Relaxed structures from a DFT study of Re at the coincidence interface of Mo(110) with O-terminated α-quartz SiO2(0001)

They can include metastable forms and reference structures, such as a clean host or a free molecule. Learned potentials proposed many of the starting structures, and made any amorphous part.

A periodic cell (Mo100O72ReSi30), relaxed in r2SCAN with the first 35 atoms held:
203
Lattice="-5.4572 7.7176 0 -11.8239 -5.1451 0 0.0711 -0.8247 23.7967" pbc="T T T"
Mo -11.497 -1.322 0.016
Mo -6.066 6.372 0.036
Mo -10.755 -3.882 0.142
Mo -14.227 -1.244 0.085
Mo -3.311 -1.147 0.101
Mo -9.755 1.146 0.109
Mo -10.728 4.047 0.104
Mo -8.928 -1.288 0.152
Mo -15.163 1.236 0.177
Mo -4.249 1.394 0.173
Mo -5.194 3.97 0.153
Si -12.531 -2.792 21.05
Si -7.523 -2.19 21.165
Si -2.848 -1.933 21.163
Si -14.877 1.474 21.179
Si -10.098 1.715 21.177
Si -5.642 1.717 21.191
O -11.284 -2.181 21.86
O -13.486 1.748 22.001
O -7.02 1.66 22.048
O -8.462 -3.113 22.134
O -4.182 -2.129 22.053
O -1.855 1.932 22.136
O -6.837 -1.115 22.19
O -10.925 0.724 22.181
O -9.459 2.805 22.216
O -1.784 -1.354 22.317
O -4.506 1.902 22.337
O -16.039 1.476 22.351
Mo -13.236 3.101 23.634
Mo -7.103 0.399 23.694
Mo -1.542 0.508 23.728
Mo -12.432 0.595 23.664
Mo -7.851 2.904 23.659
Mo -5.852 -2.061 23.792
Mo -11.586 2.62 2.144
Mo -11.581 -5.105 2.209
Mo -9.723 -2.567 2.227
Mo -13.322 0.015 2.23
Mo -10.666 0.045 2.245
Mo -5.204 0.037 2.21
Mo -14.247 2.586 2.202
Mo -8.795 2.593 2.158
Mo -6.12 2.616 2.205
Mo -3.339 2.594 2.226
Mo -9.716 5.158 2.216
Mo -7.019 5.181 2.212
Mo -12.468 -2.542 2.257
Mo -7.02 -2.511 2.254
Mo -7.89 -0.005 2.25
Mo -2.427 0.029 2.283
Mo -4.253 5.175 2.264
Mo -9.742 1.321 4.442
Mo -10.622 3.878 4.439
Mo -7.914 3.883 4.444
Mo -10.63 -3.838 4.473
Mo -14.269 -1.253 4.48
Mo -11.544 -1.28 4.477
Mo -6.084 -1.27 4.455
Mo -3.369 -1.254 4.463
Mo -8.837 -1.242 4.468
Mo -15.183 1.317 4.46
Mo -12.446 1.316 4.465
Mo -7.01 1.314 4.454
Mo -4.272 1.312 4.473
Mo -1.543 1.314 4.465
Mo -13.352 3.881 4.457
Mo -5.184 3.874 4.464
Mo -6.086 6.445 4.476
Mo -11.546 -5.101 6.685
Mo -9.725 -2.551 6.699
Mo -12.45 -2.542 6.695
Mo -7.004 -2.549 6.676
Mo -13.362 0.011 6.683
Mo -10.644 0.029 6.707
Mo -7.917 0.023 6.677
Mo -5.182 0.036 6.681
Mo -2.437 0.026 6.695
Mo -14.277 2.598 6.687
Mo -11.547 2.595 6.694
Mo -8.825 2.604 6.687
Mo -6.094 2.604 6.681
Mo -3.357 2.598 6.694
Mo -9.728 5.162 6.685
Mo -6.999 5.173 6.683
Mo -4.263 5.168 6.693
Mo -10.619 -3.808 8.925
Mo -14.285 -1.275 8.936
Mo -6.082 -1.282 8.898
Mo -3.372 -1.262 8.913
Mo -8.865 -1.231 8.915
Mo -15.186 1.313 8.9
Mo -12.461 1.309 8.879
Re -9.721 1.311 8.927
Mo -7.025 1.337 8.897
Mo -4.216 1.282 8.898
Mo -13.369 3.867 8.949
Mo -10.624 3.872 8.944
Mo -7.933 3.891 8.945
Mo -5.174 3.897 8.933
Mo -6.086 6.459 8.874
Mo -11.566 -1.259 9.011
Mo -1.519 1.328 9.001
Mo -7.894 0.012 10.946
Mo -5.209 0.032 10.942
Mo -11.52 2.452 10.935
Mo -7.01 5.319 10.938
Mo -11.489 -5.119 11.024
Mo -13.416 0.075 11.046
Mo -5.969 2.438 11.043
Mo -7.121 -2.393 11.097
Mo -14.237 2.585 11.137
Mo -4.291 5.196 11.124
Mo -9.563 -2.482 11.226
Mo -10.806 -0.015 11.204
Mo -2.266 0.069 11.166
Mo -3.53 2.538 11.209
Mo -8.782 2.784 11.266
Mo -9.774 4.963 11.266
O -10.196 -4.118 12.511
O -14.696 -0.959 12.499
O -4.111 -0.839 12.492
O -8.941 0.823 12.56
O -12.709 2.729 12.678
O -7.191 2.849 12.719
O -5.807 5.067 12.669
O -5.887 -2.795 12.791
O -0.632 0.112 12.838
O -2.961 1.37 12.824
O -10.167 -1.363 12.867
O -12.432 0.001 12.859
Si -13.571 -0.762 13.722
Si -9.305 -0.272 13.728
Si -3.682 0.196 13.689
Si -11.939 3.714 13.717
Si -6.462 3.968 13.657
Si -11.165 -4.711 13.758
O -13.034 -2.153 14.289
O -15.746 1.768 14.294
O -8.008 -0.907 14.459
O -10.752 2.955 14.522
O -5.288 3.245 14.495
O -4.933 0.669 14.589
O -2.64 -0.529 14.677
O -7.507 4.62 14.687
O -7.554 -3.458 14.803
O -10.202 0.408 14.877
O -14.185 -0.061 15.034
O -11.494 -3.926 15.131
Si -5.389 1.951 15.455
Si -7.8 -2.064 15.581
Si -15.214 1.031 15.621
Si -10.526 1.795 15.631
Si -8.058 5.846 15.564
Si -12.501 -2.777 15.67
O -4.073 -2.295 16.043
O -6.889 1.718 15.976
O -4.652 5.524 16.39
O -9.115 -2.185 16.481
O -6.557 -1.744 16.542
O -11.857 1.575 16.487
O -11.678 -1.751 16.608
O -1.896 1.827 16.583
O -9.334 2.18 16.645
O -14.418 1.955 16.686
O -4.47 2.239 16.728
O -7.147 6.169 16.847
Si -5.123 -1.981 17.218
Si -7.867 1.9 17.244
Si -10.333 -1.908 17.491
Si -13.043 1.825 17.535
Si -3.1 2.327 17.547
Si -5.688 6.06 17.514
O -11.554 -5.382 18.05
O -4.712 -0.615 17.964
O -14.735 -1.309 18.078
O -7.787 0.554 18.143
O -7.452 3.158 18.168
O -10.554 4.506 18.267
O -10.106 -0.557 18.354
O -12.792 3.199 18.356
O -10.42 -3.126 18.527
O -13.085 0.607 18.591
O -3.24 1.376 18.838
O -5.782 5.08 18.78
Si -10.952 -4.462 19.221
Si -8.78 -0.167 19.203
Si -13.914 -0.592 19.274
Si -4.085 0.077 19.27
Si -11.528 3.67 19.254
Si -6.686 3.898 19.38
O -8.201 -1.512 19.867
O -10.859 2.366 19.912
O -12.974 -1.694 19.953
O -3.008 -0.874 19.981
O -15.19 2.575 20.04
O -5.657 2.94 20.151
O -12.138 -4.148 20.263
O -5.289 0.412 20.301
O -14.863 0.034 20.431
O -8.987 0.827 20.436
O -6.404 -3.13 20.517
O -7.75 4.436 20.472

A periodic cell (Mo100O72ReSi30), relaxed in r2SCAN with the first 35 atoms held:
203
Lattice="-5.4572 7.7176 0 -11.8239 -5.1451 0 0.0711 -0.8247 23.7967" pbc="T T T"
Mo -11.497 -1.322 0.016
Mo -6.066 6.372 0.036
Mo -10.755 -3.882 0.142
Mo -14.227 -1.244 0.085
Mo -3.311 -1.147 0.101
Mo -9.755 1.146 0.109
Mo -10.728 4.047 0.104
Mo -8.928 -1.288 0.152
Mo -15.163 1.236 0.177
Mo -4.249 1.394 0.173
Mo -5.194 3.97 0.153
Si -12.531 -2.792 21.05
Si -7.523 -2.19 21.165
Si -2.848 -1.933 21.163
Si -14.877 1.474 21.179
Si -10.098 1.715 21.177
Si -5.642 1.717 21.191
O -11.284 -2.181 21.86
O -13.486 1.748 22.001
O -7.02 1.66 22.048
O -8.462 -3.113 22.134
O -4.182 -2.129 22.053
O -1.855 1.932 22.136
O -6.837 -1.115 22.19
O -10.925 0.724 22.181
O -9.459 2.805 22.216
O -1.784 -1.354 22.317
O -4.506 1.902 22.337
O -16.039 1.476 22.351
Mo -13.236 3.101 23.634
Mo -7.103 0.399 23.694
Mo -1.542 0.508 23.728
Mo -12.432 0.595 23.664
Mo -7.851 2.904 23.659
Mo -5.852 -2.061 23.792
Mo -11.585 2.619 2.144
Mo -11.581 -5.105 2.21
Mo -9.723 -2.566 2.227
Mo -13.322 0.015 2.231
Mo -10.665 0.045 2.244
Mo -7.889 -0.005 2.249
Mo -5.202 0.037 2.209
Mo -14.248 2.586 2.201
Mo -8.793 2.592 2.158
Mo -6.119 2.617 2.207
Mo -3.338 2.595 2.225
Mo -9.713 5.157 2.216
Mo -7.017 5.182 2.212
Mo -12.468 -2.542 2.256
Mo -7.019 -2.511 2.252
Mo -2.426 0.029 2.284
Mo -4.253 5.176 2.265
Mo -6.079 -1.274 4.449
Mo -9.739 1.32 4.44
Mo -10.62 3.877 4.436
Mo -10.629 -3.838 4.473
Mo -14.266 -1.251 4.478
Mo -11.541 -1.278 4.48
Mo -3.367 -1.254 4.465
Mo -8.833 -1.244 4.465
Mo -15.182 1.318 4.46
Mo -12.445 1.318 4.462
Mo -7.004 1.311 4.452
Mo -4.269 1.311 4.474
Mo -1.543 1.316 4.467
Mo -13.352 3.883 4.454
Mo -7.911 3.879 4.452
Mo -5.182 3.875 4.466
Mo -6.087 6.446 4.481
Mo -11.545 -5.098 6.686
Mo -9.722 -2.551 6.697
Mo -6.999 -2.55 6.671
Mo -12.45 -2.543 6.696
Mo -13.361 0.01 6.684
Mo -10.642 0.026 6.699
Mo -7.906 0.018 6.67
Mo -5.176 0.033 6.681
Mo -2.441 0.033 6.706
Mo -14.275 2.597 6.685
Mo -11.548 2.596 6.688
Mo -8.815 2.603 6.682
Mo -6.084 2.599 6.686
Mo -3.356 2.599 6.695
Mo -9.724 5.163 6.687
Mo -6.996 5.175 6.688
Mo -4.262 5.167 6.694
Mo -10.612 -3.81 8.923
Mo -14.288 -1.283 8.935
Mo -6.071 -1.285 8.899
Mo -3.37 -1.255 8.917
Mo -8.859 -1.235 8.913
Mo -15.18 1.313 8.899
Mo -12.456 1.307 8.88
Mo -9.718 1.307 8.922
Mo -7.01 1.331 8.894
Re -4.215 1.287 8.904
Mo -13.368 3.875 8.948
Mo -10.622 3.872 8.941
Mo -7.923 3.89 8.946
Mo -5.171 3.899 8.936
Mo -6.084 6.464 8.873
Mo -11.566 -1.268 9.017
Mo -1.526 1.325 9
Mo -5.196 0.026 10.941
Mo -11.537 2.461 10.947
Mo -7.007 5.325 10.935
Mo -11.487 -5.118 11.019
Mo -7.881 0 10.96
Mo -13.417 0.071 11.045
Mo -5.959 2.428 11.039
Mo -7.116 -2.396 11.095
Mo -14.241 2.585 11.139
Mo -4.294 5.195 11.122
Mo -9.568 -2.481 11.229
Mo -10.809 -0.017 11.208
Mo -2.263 0.078 11.169
Mo -3.532 2.528 11.205
Mo -8.796 2.774 11.254
Mo -9.777 4.964 11.269
O -10.203 -4.117 12.512
O -14.699 -0.966 12.494
O -4.125 -0.839 12.502
O -8.93 0.816 12.565
O -12.725 2.721 12.696
O -7.18 2.86 12.695
O -5.804 5.081 12.672
O -5.894 -2.804 12.794
O -0.642 0.117 12.829
O -2.966 1.372 12.829
O -10.166 -1.369 12.876
O -12.439 -0.002 12.86
Si -6.461 3.974 13.649
Si -13.578 -0.764 13.72
Si -9.303 -0.276 13.733
Si -3.687 0.198 13.694
Si -11.947 3.709 13.725
Si -11.176 -4.711 13.755
O -13.04 -2.153 14.29
O -15.758 1.768 14.292
O -8.005 -0.908 14.466
O -10.756 2.952 14.525
O -5.294 3.248 14.493
O -4.933 0.674 14.598
O -2.642 -0.529 14.676
O -7.516 4.618 14.675
O -7.556 -3.46 14.813
O -10.201 0.406 14.88
O -14.195 -0.061 15.029
O -11.507 -3.93 15.13
Si -5.396 1.958 15.458
Si -7.801 -2.065 15.588
Si -15.22 1.033 15.619
Si -10.53 1.791 15.633
Si -8.062 5.842 15.558
Si -12.509 -2.778 15.671
O -4.077 -2.296 16.04
O -6.897 1.723 15.975
O -4.655 5.523 16.391
O -9.119 -2.184 16.484
O -11.863 1.568 16.485
O -11.684 -1.756 16.61
O -6.56 -1.747 16.551
O -1.907 1.829 16.58
O -14.422 1.956 16.684
O -9.341 2.178 16.651
O -4.481 2.249 16.735
O -7.15 6.161 16.842
Si -5.123 -1.983 17.22
Si -7.872 1.899 17.246
Si -10.338 -1.909 17.493
Si -13.047 1.825 17.533
Si -3.107 2.33 17.549
Si -5.692 6.058 17.512
O -11.561 -5.383 18.05
O -4.71 -0.616 17.964
O -14.737 -1.308 18.081
O -7.792 0.551 18.14
O -7.457 3.155 18.172
O -10.551 4.504 18.269
O -10.111 -0.559 18.357
O -12.791 3.199 18.352
O -10.424 -3.128 18.528
O -13.09 0.61 18.593
O -3.244 1.377 18.838
O -5.785 5.078 18.779
Si -10.955 -4.465 19.221
Si -8.783 -0.168 19.203
Si -13.916 -0.592 19.276
Si -4.085 0.077 19.271
Si -11.528 3.669 19.253
Si -6.688 3.896 19.38
O -8.204 -1.512 19.868
O -10.862 2.365 19.914
O -12.974 -1.694 19.953
O -3.007 -0.873 19.981
O -15.192 2.571 20.037
O -5.657 2.94 20.151
O -12.139 -4.15 20.265
O -5.29 0.411 20.301
O -14.863 0.031 20.435
O -8.987 0.829 20.434
O -6.405 -3.13 20.514
O -7.751 4.435 20.473

A periodic cell (Mo100O72ReSi30), relaxed in r2SCAN with the first 35 atoms held:
203
Lattice="-5.4572 7.7176 0 -11.8239 -5.1451 0 0.0711 -0.8247 23.7967" pbc="T T T"
Mo -11.497 -1.322 0.016
Mo -6.066 6.372 0.036
Mo -10.755 -3.882 0.142
Mo -14.227 -1.244 0.085
Mo -3.311 -1.147 0.101
Mo -9.755 1.146 0.109
Mo -10.728 4.047 0.104
Mo -8.928 -1.288 0.152
Mo -15.163 1.236 0.177
Mo -4.249 1.394 0.173
Mo -5.194 3.97 0.153
Si -12.531 -2.792 21.05
Si -7.523 -2.19 21.165
Si -2.848 -1.933 21.163
Si -14.877 1.474 21.179
Si -10.098 1.715 21.177
Si -5.642 1.717 21.191
O -11.284 -2.181 21.86
O -13.486 1.748 22.001
O -7.02 1.66 22.048
O -8.462 -3.113 22.134
O -4.182 -2.129 22.053
O -1.855 1.932 22.136
O -6.837 -1.115 22.19
O -10.925 0.724 22.181
O -9.459 2.805 22.216
O -1.784 -1.354 22.317
O -4.506 1.902 22.337
O -16.039 1.476 22.351
Mo -13.236 3.101 23.634
Mo -7.103 0.399 23.694
Mo -1.542 0.508 23.728
Mo -12.432 0.595 23.664
Mo -7.851 2.904 23.659
Mo -5.852 -2.061 23.792
Mo -11.586 2.62 2.143
Mo -11.58 -5.106 2.209
Mo -9.723 -2.566 2.227
Mo -13.321 0.014 2.231
Mo -10.666 0.044 2.244
Mo -7.889 -0.006 2.248
Mo -5.203 0.037 2.208
Mo -14.248 2.586 2.202
Mo -8.795 2.591 2.158
Mo -6.12 2.616 2.205
Mo -3.339 2.594 2.225
Mo -9.714 5.157 2.215
Mo -7.018 5.181 2.211
Mo -12.468 -2.543 2.256
Mo -7.02 -2.512 2.252
Mo -2.426 0.028 2.283
Mo -4.252 5.175 2.265
Mo -9.739 1.322 4.436
Mo -10.622 3.878 4.436
Mo -7.913 3.882 4.447
Mo -10.63 -3.838 4.474
Mo -14.267 -1.254 4.482
Mo -11.542 -1.278 4.481
Mo -6.08 -1.273 4.451
Mo -3.367 -1.256 4.462
Mo -8.836 -1.243 4.468
Mo -15.18 1.316 4.463
Mo -12.445 1.316 4.466
Mo -7.006 1.312 4.45
Mo -4.271 1.311 4.472
Mo -1.542 1.313 4.462
Mo -13.355 3.884 4.456
Mo -5.183 3.874 4.465
Mo -6.084 6.445 4.477
Mo -11.543 -5.099 6.687
Mo -9.725 -2.551 6.698
Mo -12.452 -2.544 6.695
Mo -7.001 -2.549 6.673
Mo -13.36 0.008 6.687
Mo -10.648 0.019 6.711
Mo -7.911 0.018 6.671
Mo -5.177 0.032 6.679
Mo -2.433 0.029 6.697
Mo -14.278 2.599 6.691
Mo -11.55 2.596 6.688
Mo -8.82 2.601 6.68
Mo -6.091 2.604 6.679
Mo -3.355 2.597 6.694
Mo -9.725 5.162 6.683
Mo -6.996 5.175 6.684
Mo -4.26 5.166 6.695
Mo -10.625 -3.793 8.93
Mo -14.277 -1.278 8.935
Mo -6.069 -1.288 8.899
Mo -3.365 -1.259 8.911
Mo -8.862 -1.238 8.915
Mo -15.178 1.309 8.901
Mo -12.455 1.309 8.879
Mo -9.718 1.31 8.923
Mo -7.016 1.33 8.893
Mo -4.216 1.283 8.899
Mo -13.372 3.877 8.948
Mo -10.623 3.871 8.94
Mo -7.925 3.895 8.943
Mo -5.175 3.899 8.932
Mo -6.08 6.465 8.874
Re -11.559 -1.25 8.996
Mo -1.511 1.341 9.006
Mo -5.205 0.029 10.944
Mo -11.539 2.456 10.941
Mo -7.006 5.324 10.937
Mo -11.484 -5.122 11.024
Mo -7.879 -0.003 10.957
Mo -13.41 0.058 11.036
Mo -5.972 2.436 11.044
Mo -7.123 -2.4 11.097
Mo -14.235 2.584 11.136
Mo -4.286 5.192 11.121
Mo -9.575 -2.489 11.218
Mo -10.812 -0.04 11.199
Mo -2.259 0.073 11.164
Mo -3.533 2.537 11.206
Mo -8.795 2.772 11.255
Mo -9.777 4.964 11.262
O -10.194 -4.125 12.511
O -14.697 -0.961 12.497
O -4.112 -0.845 12.493
O -8.955 0.812 12.552
O -12.719 2.702 12.699
O -7.193 2.848 12.713
O -5.803 5.064 12.666
O -5.897 -2.812 12.787
O -0.633 0.113 12.836
O -2.964 1.367 12.821
O -10.171 -1.375 12.868
O -12.428 -0.016 12.851
Si -13.571 -0.765 13.719
Si -9.312 -0.279 13.727
Si -3.682 0.193 13.688
Si -11.949 3.702 13.721
Si -6.462 3.965 13.653
Si -11.167 -4.712 13.758
O -13.045 -2.158 14.293
O -15.755 1.764 14.296
O -8.012 -0.908 14.458
O -10.754 2.954 14.527
O -5.29 3.242 14.492
O -4.933 0.667 14.586
O -2.639 -0.528 14.676
O -7.507 4.62 14.681
O -7.56 -3.461 14.805
O -10.208 0.404 14.874
O -14.179 -0.054 15.027
O -11.492 -3.923 15.129
Si -5.387 1.95 15.453
Si -7.8 -2.065 15.58
Si -15.211 1.031 15.62
Si -10.527 1.791 15.632
Si -8.055 5.846 15.561
Si -12.501 -2.778 15.671
O -4.067 -2.295 16.045
O -6.885 1.716 15.978
O -4.644 5.518 16.394
O -9.111 -2.182 16.486
O -6.553 -1.745 16.535
O -11.856 1.573 16.49
O -11.676 -1.749 16.605
O -1.888 1.823 16.591
O -9.332 2.172 16.644
O -14.417 1.958 16.683
O -4.463 2.237 16.722
O -7.139 6.169 16.841
Si -5.121 -1.983 17.217
Si -7.865 1.897 17.245
Si -10.333 -1.906 17.492
Si -13.044 1.826 17.535
Si -3.097 2.324 17.548
Si -5.683 6.057 17.513
O -4.714 -0.617 17.965
O -11.549 -5.386 18.051
O -14.734 -1.312 18.079
O -7.786 0.55 18.143
O -7.455 3.155 18.17
O -10.555 4.504 18.265
O -10.108 -0.557 18.356
O -12.793 3.199 18.356
O -10.424 -3.125 18.526
O -13.089 0.608 18.591
O -3.243 1.375 18.838
O -5.783 5.077 18.779
Si -10.952 -4.462 19.221
Si -8.781 -0.167 19.204
Si -13.916 -0.592 19.275
Si -4.087 0.076 19.271
Si -11.529 3.67 19.253
Si -6.687 3.896 19.38
O -8.204 -1.513 19.869
O -10.861 2.366 19.914
O -12.975 -1.692 19.955
O -3.009 -0.875 19.98
O -15.19 2.577 20.042
O -5.657 2.939 20.15
O -12.139 -4.148 20.262
O -5.29 0.411 20.302
O -14.865 0.034 20.431
O -8.986 0.829 20.435
O -6.403 -3.128 20.515
O -7.75 4.436 20.473

A periodic cell (Mo100O72ReSi30), relaxed in r2SCAN with the first 35 atoms held:
203
Lattice="-5.4572 7.7176 0 -11.8239 -5.1451 0 0.0711 -0.8247 23.7967" pbc="T T T"
Mo -11.497 -1.322 0.016
Mo -6.066 6.372 0.036
Mo -10.755 -3.882 0.142
Mo -14.227 -1.244 0.085
Mo -3.311 -1.147 0.101
Mo -9.755 1.146 0.109
Mo -10.728 4.047 0.104
Mo -8.928 -1.288 0.152
Mo -15.163 1.236 0.177
Mo -4.249 1.394 0.173
Mo -5.194 3.97 0.153
Si -12.531 -2.792 21.05
Si -7.523 -2.19 21.165
Si -2.848 -1.933 21.163
Si -14.877 1.474 21.179
Si -10.098 1.715 21.177
Si -5.642 1.717 21.191
O -11.284 -2.181 21.86
O -13.486 1.748 22.001
O -7.02 1.66 22.048
O -8.462 -3.113 22.134
O -4.182 -2.129 22.053
O -1.855 1.932 22.136
O -6.837 -1.115 22.19
O -10.925 0.724 22.181
O -9.459 2.805 22.216
O -1.784 -1.354 22.317
O -4.506 1.902 22.337
O -16.039 1.476 22.351
Mo -13.236 3.101 23.634
Mo -7.103 0.399 23.694
Mo -1.542 0.508 23.728
Mo -12.432 0.595 23.664
Mo -7.851 2.904 23.659
Mo -5.852 -2.061 23.792
Mo -11.595 2.616 2.142
Mo -11.588 -5.106 2.21
Mo -9.733 -2.568 2.228
Mo -13.33 0.011 2.232
Mo -10.674 0.045 2.243
Mo -7.9 -0.007 2.248
Mo -5.212 0.036 2.205
Mo -14.256 2.585 2.2
Mo -8.802 2.592 2.156
Mo -6.128 2.615 2.202
Mo -3.347 2.593 2.225
Mo -9.722 5.156 2.215
Mo -7.024 5.18 2.209
Mo -12.475 -2.544 2.256
Mo -7.028 -2.514 2.25
Mo -2.433 0.027 2.282
Mo -4.26 5.175 2.265
Mo -6.1 -1.276 4.444
Mo -9.758 1.316 4.439
Mo -7.024 1.312 4.446
Mo -10.638 3.876 4.437
Mo -7.929 3.876 4.442
Mo -10.644 -3.841 4.474
Mo -14.285 -1.253 4.482
Mo -11.559 -1.282 4.485
Mo -3.384 -1.259 4.455
Mo -8.85 -1.247 4.463
Mo -15.198 1.315 4.464
Mo -12.464 1.316 4.465
Mo -4.288 1.31 4.467
Mo -1.558 1.311 4.464
Mo -13.372 3.879 4.456
Mo -5.199 3.873 4.463
Mo -6.098 6.441 4.478
Mo -11.567 -5.105 6.69
Mo -9.749 -2.561 6.705
Mo -7.029 -2.562 6.67
Mo -12.472 -2.544 6.693
Mo -13.39 0.008 6.692
Mo -10.668 0.023 6.699
Mo -7.936 0.012 6.667
Mo -5.208 0.024 6.668
Mo -2.459 0.021 6.686
Mo -14.306 2.59 6.696
Mo -11.578 2.586 6.687
Mo -8.844 2.598 6.678
Mo -6.118 2.601 6.672
Mo -3.384 2.594 6.693
Mo -9.758 5.149 6.667
Mo -7.023 5.171 6.687
Mo -4.288 5.164 6.703
Mo -14.321 -1.278 8.947
Mo -6.117 -1.299 8.888
Mo -3.417 -1.279 8.892
Mo -8.889 -1.239 8.903
Mo -15.226 1.321 8.928
Mo -12.486 1.295 8.889
Mo -9.749 1.3 8.92
Mo -7.042 1.337 8.887
Mo -4.276 1.283 8.87
Mo -10.654 3.856 8.94
Mo -7.952 3.896 8.947
Mo -5.204 3.899 8.947
Mo -6.094 6.453 8.88
Mo -10.662 -3.817 8.959
Mo -11.594 -1.275 9.026
Mo -1.545 1.322 8.958
Mo -13.404 3.859 8.953
Re -2.358 -0.001 10.922
Mo -11.566 2.446 10.948
Mo -7.904 -0.006 10.959
Mo -5.296 0.021 10.957
Mo -7.056 5.334 10.984
Mo -7.151 -2.42 11.085
Mo -13.457 0.058 11.069
Mo -5.982 2.418 11.057
Mo -4.33 5.202 11.148
Mo -11.601 -5.132 11.153
Mo -9.597 -2.492 11.224
Mo -10.842 -0.039 11.214
Mo -3.533 2.511 11.184
Mo -14.279 2.562 11.152
Mo -8.812 2.764 11.261
Mo -9.809 4.945 11.258
O -10.105 -4.07 12.531
O -14.719 -1.018 12.524
O -4.248 -0.882 12.493
O -8.965 0.808 12.555
O -2.843 1.217 12.678
O -12.751 2.695 12.698
O -7.21 2.802 12.726
O -5.842 5.009 12.67
O -5.936 -2.836 12.776
O -10.19 -1.374 12.874
O -12.464 -0.042 12.873
O -0.428 0.043 13.05
Si -3.619 0.125 13.616
Si -13.579 -0.839 13.739
Si -9.324 -0.283 13.729
Si -11.98 3.689 13.727
Si -6.475 3.908 13.672
Si -10.952 -4.666 13.86
O -13.018 -2.234 14.291
O -15.458 1.861 14.36
O -8.02 -0.91 14.457
O -10.781 2.947 14.53
O -5.261 3.218 14.472
O -2.594 -0.638 14.583
O -4.796 0.687 14.565
O -7.5 4.523 14.741
O -7.579 -3.46 14.818
O -10.221 0.402 14.873
O -14.173 -0.169 15.081
O -11.312 -3.854 15.213
Si -5.297 1.934 15.445
Si -7.796 -2.055 15.589
Si -10.496 1.795 15.633
Si -8.039 5.8 15.552
Si -12.427 -2.778 15.689
Si -15.125 0.993 15.667
O -4.06 -2.296 16.043
O -6.778 1.654 16.003
O -4.653 5.559 16.337
O -9.089 -2.152 16.521
O -6.533 -1.732 16.523
O -11.66 -1.687 16.607
O -11.779 1.585 16.562
O -1.795 1.798 16.628
O -9.245 2.178 16.572
O -4.364 2.27 16.692
O -14.356 1.858 16.788
O -7.137 6.174 16.83
Si -5.105 -1.961 17.214
Si -7.805 1.881 17.226
Si -10.328 -1.88 17.505
Si -3.02 2.336 17.549
Si -5.674 6.067 17.489
Si -12.97 1.809 17.607
O -4.688 -0.59 17.948
O -11.54 -5.385 18.049
O -14.664 -1.286 18.057
O -7.776 0.548 18.148
O -7.417 3.145 18.153
O -10.54 4.537 18.277
O -10.105 -0.539 18.38
O -12.772 3.214 18.385
O -10.438 -3.114 18.522
O -12.991 0.612 18.684
O -5.755 5.069 18.745
O -3.223 1.4 18.845
Si -10.949 -4.458 19.219
Si -8.769 -0.161 19.213
Si -13.885 -0.58 19.288
Si -4.071 0.097 19.265
Si -11.503 3.695 19.267
Si -6.668 3.902 19.366
O -8.192 -1.515 19.863
O -10.827 2.384 19.906
O -12.973 -1.701 19.962
O -3.009 -0.859 19.99
O -15.188 2.581 20.043
O -5.652 2.953 20.164
O -12.136 -4.149 20.263
O -5.287 0.423 20.286
O -14.864 0.036 20.424
O -7.743 4.452 20.445
O -6.386 -3.122 20.537
O -8.978 0.824 20.451
